Relaxed crystal structures

CuMgVO4 (Cmcm), relaxed in r2SCAN0:
{"group": "Cmcm", "cell": {"a": 5.641, "b": 8.623, "c": 6.252}, "sites": [["Cu", "4c", 0, 0.3322, 0.25], ["Mg", "4a", 0, 0, 0], ["V", "4c", 0, 0.6458, 0.25], ["O", "8f", 0, 0.2389, 0.5357], ["O", "8g", 0.2493, 0.0276, 0.25]]}
